Relaxed structures from a DFT study of interstitial C at the 90° Shockley partial in Si (Fd-3m)

They can include metastable forms and reference structures, such as a clean host or a free molecule. Learned potentials proposed many of the starting structures, and made any amorphous part.

The defect in the dipole's cell (CSi576, charge -1, net moment 1 μB), relaxed in r2SCAN:
577
Lattice="18.8433 -18.9121 -0.0004 21.0148 18.9121 -0.0003 0 0 15.3992" pbc="T T T"
Si 16.46 -12.983 0.029
Si 23.084 -12.985 0.044
Si 18.674 -12.196 0.03
Si 25.257 -12.148 0.043
Si 11.934 -9.84 0.018
Si 25.233 -9.811 0.001
Si 7.473 -6.651 0.039
Si 9.704 -5.785 0.038
Si 30.739 3.401 0.021
Si 30.733 5.809 0.015
Si 32.957 6.678 0.026
Si 28.492 9.863 0.018
Si 15.174 12.154 0.01
Si 21.751 12.214 0.025
Si 17.347 12.994 0.019
Si 23.966 13.004 0.036
Si 21.004 -16.147 0.085
Si 16.555 -15.343 0.061
Si 9.694 -3.369 0.062
Si 31.831 -2.861 0.059
Si 5.066 -2.745 0.094
Si 37.995 -0.388 0.111
Si 35.764 0.415 0.124
Si 35.361 2.765 0.061
Si 8.643 2.898 0.128
Si 4.338 3.573 0.094
Si 17.259 15.345 0.053
Si 23.869 15.364 0.073
Si 19.431 16.161 0.063
Si 31.445 -0.533 0.234
Si 4.735 -0.389 0.244
Si 2.478 0.406 0.164
Si 9.085 0.62 0.528
C 29.737 -0.14 0.7
Si 11.354 0.628 1.426
Si 15.746 -0.396 1.699
Si 24.74 0.392 1.73
Si 13.15 -3.473 1.825
Si 19.914 -3.538 1.844
Si 15.451 -2.742 1.826
Si 22.154 -2.732 1.845
Si 22.455 -0.384 1.78
Si 18.009 0.393 1.766
Si 18.285 2.743 1.825
Si 24.982 2.745 1.839
Si 11.771 2.91 1.788
Si 20.521 3.549 1.839
Si 27.276 3.484 1.834
Si 13.986 3.595 1.81
Si 15.319 -12.206 1.949
Si 15.296 -9.835 1.92
Si 21.948 -9.843 1.925
Si 28.52 -9.792 1.88
Si 17.528 -9.052 1.916
Si 10.813 -9.023 1.944
Si 24.144 -9.034 1.923
Si 30.731 -6.767 1.882
Si 17.564 -6.689 1.88
Si 24.172 -6.69 1.895
Si 32.926 -5.998 1.937
Si 13.085 -5.853 1.876
Si 19.798 -5.897 1.879
Si 26.377 -5.915 1.888
Si 26.458 -3.577 1.891
Si 14.05 5.934 1.85
Si 20.63 5.909 1.872
Si 27.338 5.864 1.883
Si 29.596 6.634 1.93
Si 16.256 6.702 1.87
Si 22.863 6.702 1.881
Si 9.684 6.803 1.869
Si 16.279 9.045 1.904
Si 29.607 9.037 1.942
Si 22.896 9.066 1.913
Si 11.901 9.825 1.876
Si 18.476 9.853 1.912
Si 25.127 9.853 1.923
Si 18.44 12.206 1.945
Si 17.689 -16.142 1.996
Si 19.886 -15.349 2.002
Si 13.095 -13.014 1.954
Si 19.784 -12.993 1.962
Si 21.981 -12.197 1.963
Si 10.827 -6.619 1.951
Si 6.316 -5.883 1.97
Si 32.883 -3.677 1.964
Si 6.244 -3.511 2.007
Si 28.681 -2.925 2.003
Si 35.011 -2.776 1.982
Si 8.465 -2.647 2.022
Si 31.961 2.645 1.96
Si 5.435 2.771 2.03
Si 34.173 3.526 1.978
Si 7.564 3.663 2.041
Si 7.506 5.995 1.973
Si 25.104 12.224 1.955
Si 20.637 13.005 1.954
Si 20.535 15.361 1.99
Si 22.731 16.156 2.004
Si 1.408 -0.396 2.083
Si 34.744 -0.416 2.053
Si 32.522 0.321 2.103
Si 39.015 0.409 2.063
Si 5.802 0.423 2.196
Si 29.315 -0.686 2.361
Si 8.082 -0.31 2.386
Si 12.374 -0.304 3.421
Si 14.668 0.404 3.598
Si 12.026 -2.646 3.74
Si 19.088 -0.401 3.696
Si 25.637 -0.393 3.733
Si 21.345 0.406 3.703
Si 14.995 2.748 3.726
Si 10.771 3.759 3.739
Si 18.635 -9.845 3.846
Si 14.165 -9.051 3.84
Si 20.849 -9.052 3.844
Si 27.416 -9.06 3.813
Si 14.197 -6.669 3.805
Si 20.881 -6.694 3.812
Si 27.42 -6.745 3.811
Si 29.653 -6.125 3.846
Si 16.452 -5.903 3.799
Si 23.093 -5.89 3.812
Si 16.555 -3.54 3.757
Si 23.191 -3.534 3.787
Si 18.818 -2.752 3.763
Si 25.407 -2.746 3.792
Si 31.272 -0.676 3.844
Si 27.851 0.38 3.773
Si 28.355 2.695 3.791
Si 21.607 2.758 3.761
Si 17.218 3.537 3.752
Si 23.868 3.546 3.764
Si 17.322 5.893 3.789
Si 23.97 5.911 3.801
Si 10.778 6.064 3.781
Si 12.997 6.742 3.779
Si 19.537 6.698 3.8
Si 26.222 6.683 3.81
Si 12.999 9.062 3.801
Si 19.569 9.057 3.833
Si 26.251 9.063 3.844
Si 15.198 9.832 3.834
Si 21.783 9.853 3.842
Si 21.001 -16.153 3.935
Si 16.543 -15.355 3.913
Si 16.449 -12.994 3.88
Si 23.078 -12.995 3.894
Si 18.665 -12.205 3.881
Si 25.25 -12.164 3.893
Si 11.926 -9.854 3.867
Si 25.22 -9.832 3.852
Si 7.474 -6.654 3.889
Si 9.705 -5.786 3.888
Si 29.679 -3.843 3.87
Si 9.696 -3.37 3.911
Si 31.805 -2.948 3.896
Si 5.066 -2.746 3.945
Si 35.346 2.748 3.911
Si 30.707 3.37 3.858
Si 4.334 3.566 3.944
Si 30.707 5.789 3.859
Si 32.94 6.657 3.873
Si 28.492 9.86 3.868
Si 15.165 12.165 3.869
Si 21.751 12.213 3.874
Si 17.34 12.997 3.875
Si 23.966 13.003 3.884
Si 17.245 15.348 3.912
Si 23.869 15.362 3.923
Si 19.419 16.16 3.921
Si 37.94 -0.395 3.993
Si 2.476 0.403 4.018
Si 35.678 0.39 4.023
Si 8.645 2.898 3.978
Si 4.735 -0.391 4.095
Si 9.091 0.619 4.378
Si 11.361 0.628 5.276
Si 15.745 -0.396 5.548
Si 28.871 -0.565 5.608
Si 18.007 0.392 5.616
Si 24.578 0.42 5.649
Si 11.774 2.91 5.638
Si 28.519 -9.806 5.734
Si 17.552 -6.699 5.731
Si 24.157 -6.699 5.741
Si 13.084 -5.855 5.725
Si 19.784 -5.906 5.731
Si 26.362 -5.931 5.729
Si 26.43 -3.593 5.712
Si 13.15 -3.474 5.674
Si 19.89 -3.547 5.7
Si 28.644 -2.891 5.721
Si 15.451 -2.742 5.676
Si 22.121 -2.739 5.705
Si 22.349 -0.384 5.663
Si 18.283 2.741 5.674
Si 24.945 2.761 5.702
Si 20.518 3.548 5.689
Si 27.241 3.518 5.71
Si 13.989 3.594 5.66
Si 14.051 5.933 5.7
Si 20.628 5.908 5.721
Si 27.32 5.888 5.746
Si 16.259 6.699 5.719
Si 22.861 6.702 5.73
Si 9.683 6.792 5.721
Si 11.911 9.772 5.746
Si 17.685 -16.145 5.844
Si 13.068 -13.043 5.802
Si 19.78 -12.997 5.812
Si 15.298 -12.226 5.798
Si 21.978 -12.202 5.812
Si 15.283 -9.851 5.769
Si 21.942 -9.848 5.774
Si 17.516 -9.064 5.765
Si 10.811 -9.027 5.794
Si 24.137 -9.042 5.771
Si 30.749 -6.837 5.763
Si 10.826 -6.621 5.8
Si 32.911 -5.984 5.799
Si 6.317 -5.883 5.819
Si 32.858 -3.648 5.845
Si 34.982 -2.757 5.837
Si 31.894 2.628 5.802
Si 34.137 3.487 5.821
Si 7.504 5.988 5.824
Si 29.59 6.625 5.784
Si 16.28 9.042 5.753
Si 29.607 9.032 5.792
Si 22.895 9.066 5.762
Si 18.475 9.851 5.762
Si 25.126 9.856 5.772
Si 18.438 12.205 5.795
Si 25.104 12.225 5.804
Si 20.636 13.002 5.804
Si 20.533 15.358 5.839
Si 19.883 -15.352 5.851
Si 6.246 -3.511 5.857
Si 8.467 -2.647 5.872
Si 1.403 -0.4 5.934
Si 34.48 -0.427 5.897
Si 32.072 0.239 5.918
Si 39.007 0.406 5.912
Si 5.435 2.767 5.879
Si 7.564 3.658 5.891
Si 22.729 16.154 5.853
Si 5.805 0.421 6.044
Si 8.086 -0.31 6.234
Si 12.38 -0.304 7.273
Si 27.858 0.337 7.474
Si 14.675 0.404 7.453
Si 29.639 -3.77 7.645
Si 16.548 -3.543 7.611
Si 23.188 -3.539 7.632
Si 18.806 -2.754 7.621
Si 25.405 -2.749 7.625
Si 12.029 -2.646 7.591
Si 19.056 -0.401 7.565
Si 25.621 -0.395 7.562
Si 21.295 0.413 7.59
Si 14.996 2.749 7.579
Si 28.344 2.668 7.628
Si 21.593 2.763 7.62
Si 17.22 3.533 7.604
Si 23.851 3.56 7.629
Si 10.772 3.756 7.59
Si 17.324 5.89 7.64
Si 10.779 6.06 7.634
Si 13.002 6.725 7.64
Si 16.443 -12.999 7.727
Si 23.079 -12.994 7.743
Si 18.659 -12.209 7.729
Si 25.251 -12.162 7.742
Si 11.923 -9.857 7.716
Si 18.631 -9.849 7.695
Si 25.221 -9.829 7.7
Si 14.162 -9.054 7.69
Si 20.845 -9.055 7.694
Si 27.418 -9.057 7.661
Si 7.475 -6.652 7.738
Si 14.194 -6.672 7.655
Si 20.876 -6.697 7.661
Si 27.417 -6.739 7.653
Si 29.637 -6.072 7.656
Si 16.448 -5.906 7.651
Si 23.089 -5.894 7.661
Si 9.706 -5.786 7.737
Si 30.696 3.361 7.721
Si 30.702 5.783 7.718
Si 23.961 5.922 7.658
Si 19.538 6.695 7.652
Si 26.211 6.702 7.668
Si 32.935 6.652 7.725
Si 13.008 9.039 7.669
Si 19.569 9.054 7.682
Si 26.247 9.076 7.697
Si 15.199 9.831 7.682
Si 21.784 9.85 7.692
Si 28.492 9.861 7.717
Si 15.166 12.166 7.716
Si 21.752 12.211 7.723
Si 17.337 13.003 7.721
Si 23.966 13.004 7.733
Si 21.003 -16.153 7.783
Si 16.533 -15.36 7.757
Si 9.698 -3.369 7.761
Si 31.762 -2.888 7.778
Si 5.067 -2.747 7.793
Si 37.887 -0.398 7.811
Si 35.595 0.379 7.815
Si 35.331 2.745 7.752
Si 8.645 2.896 7.829
Si 4.335 3.567 7.793
Si 17.238 15.358 7.757
Si 23.87 15.362 7.77
Si 19.413 16.162 7.765
Si 4.739 -0.391 7.942
Si 2.483 0.403 7.861
Si 31.231 -0.61 8.041
Si 9.093 0.618 8.227
Si 11.361 0.627 9.126
Si 29.035 -0.62 9.18
Si 15.744 -0.397 9.412
Si 13.15 -3.474 9.527
Si 28.644 -2.904 9.546
Si 15.451 -2.743 9.532
Si 22.364 -0.384 9.515
Si 18.006 0.392 9.492
Si 24.6 0.418 9.499
Si 18.281 2.741 9.531
Si 11.774 2.909 9.49
Si 27.246 3.517 9.549
Si 13.99 3.591 9.516
Si 15.311 -12.213 9.648
Si 15.29 -9.842 9.619
Si 21.944 -9.846 9.623
Si 28.519 -9.799 9.582
Si 17.522 -9.057 9.616
Si 10.812 -9.025 9.643
Si 24.14 -9.039 9.62
Si 30.735 -6.79 9.59
Si 17.557 -6.694 9.581
Si 24.162 -6.695 9.589
Si 32.915 -5.981 9.643
Si 13.085 -5.855 9.576
Si 19.789 -5.903 9.583
Si 26.367 -5.926 9.574
Si 26.429 -3.588 9.551
Si 19.897 -3.544 9.551
Si 22.13 -2.737 9.556
Si 24.95 2.762 9.55
Si 20.515 3.549 9.551
Si 14.053 5.929 9.562
Si 20.627 5.909 9.577
Si 27.322 5.889 9.586
Si 29.589 6.632 9.636
Si 16.259 6.698 9.568
Si 22.859 6.704 9.589
Si 9.685 6.798 9.57
Si 16.282 9.041 9.6
Si 29.606 9.037 9.642
Si 22.895 9.067 9.616
Si 11.904 9.807 9.585
Si 18.476 9.852 9.61
Si 25.123 9.864 9.624
Si 18.439 12.207 9.64
Si 17.683 -16.144 9.687
Si 19.882 -15.352 9.697
Si 13.083 -13.022 9.654
Si 19.781 -12.996 9.659
Si 21.979 -12.2 9.661
Si 10.827 -6.62 9.65
Si 6.318 -5.883 9.668
Si 32.855 -3.649 9.689
Si 6.247 -3.511 9.705
Si 34.985 -2.76 9.691
Si 8.468 -2.647 9.721
Si 38.994 0.405 9.726
Si 31.94 2.658 9.669
Si 5.436 2.77 9.728
Si 34.167 3.517 9.673
Si 7.565 3.661 9.74
Si 7.506 5.992 9.673
Si 25.103 12.23 9.654
Si 20.637 13.004 9.65
Si 20.534 15.361 9.683
Si 22.73 16.155 9.698
Si 1.396 -0.399 9.763
Si 34.595 -0.413 9.8
Si 32.301 0.305 9.9
Si 5.809 0.423 9.891
Si 8.087 -0.31 10.084
Si 12.371 -0.305 11.124
Si 28.036 0.34 11.126
Si 14.664 0.402 11.307
Si 12.025 -2.646 11.442
Si 19.092 -0.4 11.43
Si 25.754 -0.384 11.354
Si 14.995 2.745 11.432
Si 28.385 2.681 11.445
Si 10.771 3.76 11.44
Si 18.64 -9.84 11.545
Si 25.226 -9.822 11.55
Si 14.169 -9.046 11.54
Si 20.854 -9.046 11.544
Si 27.422 -9.045 11.51
Si 14.199 -6.666 11.506
Si 20.889 -6.687 11.511
Si 27.428 -6.725 11.502
Si 29.645 -6.043 11.506
Si 16.455 -5.901 11.502
Si 23.103 -5.882 11.51
Si 29.654 -3.738 11.497
Si 16.558 -3.538 11.464
Si 23.212 -3.525 11.481
Si 18.822 -2.751 11.477
Si 25.434 -2.731 11.469
Si 21.352 0.406 11.465
Si 21.605 2.76 11.474
Si 17.216 3.537 11.457
Si 23.864 3.549 11.486
Si 17.323 5.893 11.49
Si 23.968 5.914 11.511
Si 10.777 6.065 11.484
Si 12.994 6.748 11.488
Si 19.536 6.699 11.503
Si 26.215 6.703 11.513
Si 12.996 9.071 11.516
Si 19.57 9.057 11.532
Si 26.248 9.077 11.544
Si 15.199 9.829 11.527
Si 21.784 9.854 11.543
Si 21.002 -16.15 11.63
Si 16.552 -15.346 11.607
Si 16.455 -12.986 11.577
Si 23.081 -12.99 11.592
Si 18.67 -12.2 11.579
Si 25.254 -12.156 11.591
Si 11.929 -9.846 11.567
Si 7.474 -6.651 11.588
Si 9.705 -5.785 11.587
Si 9.695 -3.37 11.611
Si 31.795 -2.895 11.633
Si 5.068 -2.745 11.64
Si 35.356 2.761 11.607
Si 30.724 3.392 11.57
Si 4.336 3.57 11.641
Si 30.714 5.805 11.568
Si 32.948 6.667 11.575
Si 28.492 9.864 11.568
Si 15.17 12.16 11.559
Si 21.753 12.214 11.572
Si 17.342 12.998 11.569
Si 23.967 13.005 11.584
Si 17.248 15.35 11.605
Si 23.871 15.364 11.619
Si 19.423 16.161 11.613
Si 37.959 -0.391 11.666
Si 2.479 0.405 11.697
Si 35.71 0.405 11.684
Si 8.644 2.899 11.678
Si 4.736 -0.39 11.784
Si 31.352 -0.605 11.919
Si 9.087 0.621 12.078
Si 29.123 -0.567 12.92
Si 11.355 0.628 12.977
Si 15.742 -0.398 13.257
Si 18.002 0.394 13.332
Si 11.772 2.91 13.339
Si 28.519 -9.789 13.434
Si 17.568 -6.686 13.431
Si 24.178 -6.681 13.439
Si 13.085 -5.852 13.426
Si 19.803 -5.894 13.433
Si 26.385 -5.903 13.423
Si 26.465 -3.562 13.397
Si 13.15 -3.473 13.375
Si 19.923 -3.534 13.404
Si 28.675 -2.834 13.395
Si 15.451 -2.742 13.38
Si 22.167 -2.729 13.413
Si 22.493 -0.382 13.371
Si 24.799 0.391 13.372
Si 18.283 2.744 13.38
Si 24.988 2.751 13.398
Si 27.268 3.521 13.377
Si 13.986 3.596 13.362
Si 20.519 3.551 13.398
Si 14.05 5.935 13.403
Si 20.628 5.91 13.425
Si 27.335 5.89 13.422
Si 16.257 6.7 13.417
Si 22.861 6.705 13.437
Si 9.684 6.806 13.421
Si 16.281 9.042 13.448
Si 11.897 9.836 13.442
Si 17.695 -16.137 13.54
Si 19.891 -15.345 13.549
Si 13.098 -13.005 13.504
Si 19.788 -12.988 13.51
Si 15.323 -12.201 13.498
Si 21.985 -12.192 13.511
Si 15.299 -9.831 13.469
Si 21.953 -9.837 13.474
Si 10.814 -9.02 13.494
Si 17.531 -9.049 13.465
Si 24.149 -9.026 13.47
Si 30.726 -6.753 13.456
Si 10.827 -6.617 13.5
Si 32.925 -5.994 13.488
Si 6.316 -5.882 13.519
Si 32.876 -3.672 13.54
Si 35.001 -2.769 13.535
Si 31.967 2.68 13.513
Si 34.186 3.538 13.524
Si 7.506 5.997 13.523
Si 29.599 6.641 13.488
Si 29.609 9.042 13.492
Si 22.895 9.068 13.465
Si 18.477 9.851 13.459
Si 25.126 9.857 13.476
Si 18.443 12.204 13.489
Si 25.103 12.226 13.506
Si 20.64 13.004 13.5
Si 20.54 15.359 13.533
Si 22.735 16.156 13.549
Si 6.244 -3.51 13.556
Si 8.465 -2.646 13.571
Si 1.425 -0.395 13.617
Si 34.69 -0.411 13.628
Si 39.042 0.417 13.584
Si 5.434 2.771 13.578
Si 7.563 3.664 13.59
Si 32.448 0.348 13.709
Si 5.798 0.423 13.741
Si 8.079 -0.31 13.933
Si 12.371 -0.304 14.973
Si 28.41 0.378 14.996
Si 14.663 0.405 15.152
Si 16.457 -5.899 15.35
Si 16.559 -3.537 15.309
Si 23.252 -3.518 15.337
Si 18.822 -2.749 15.317
Si 25.489 -2.724 15.338
Si 12.024 -2.646 15.291
Si 19.097 -0.399 15.254
Si 25.999 -0.404 15.259
Si 21.359 0.405 15.269
Si 14.994 2.748 15.278
Si 28.413 2.721 15.282
Si 21.615 2.759 15.315
Si 17.216 3.539 15.304
Si 23.877 3.547 15.322
Si 10.769 3.759 15.289
Si 17.321 5.895 15.34
Si 10.776 6.064 15.332
Si 12.995 6.743 15.332
Si 18.644 -9.836 15.395
Si 14.173 -9.042 15.39
Si 20.859 -9.042 15.394
Si 27.429 -9.024 15.361
Si 14.202 -6.663 15.355
Si 20.9 -6.682 15.361
Si 27.44 -6.697 15.357
Si 29.641 -5.951 15.369
Si 23.117 -5.876 15.363
Si 29.655 -3.62 15.39
Si 23.972 5.911 15.354
Si 19.536 6.7 15.352
Si 26.226 6.682 15.362
Si 12.998 9.064 15.355
Si 19.569 9.058 15.382
Si 26.253 9.062 15.395
Si 15.201 9.825 15.377
Si 21.783 9.854 15.393
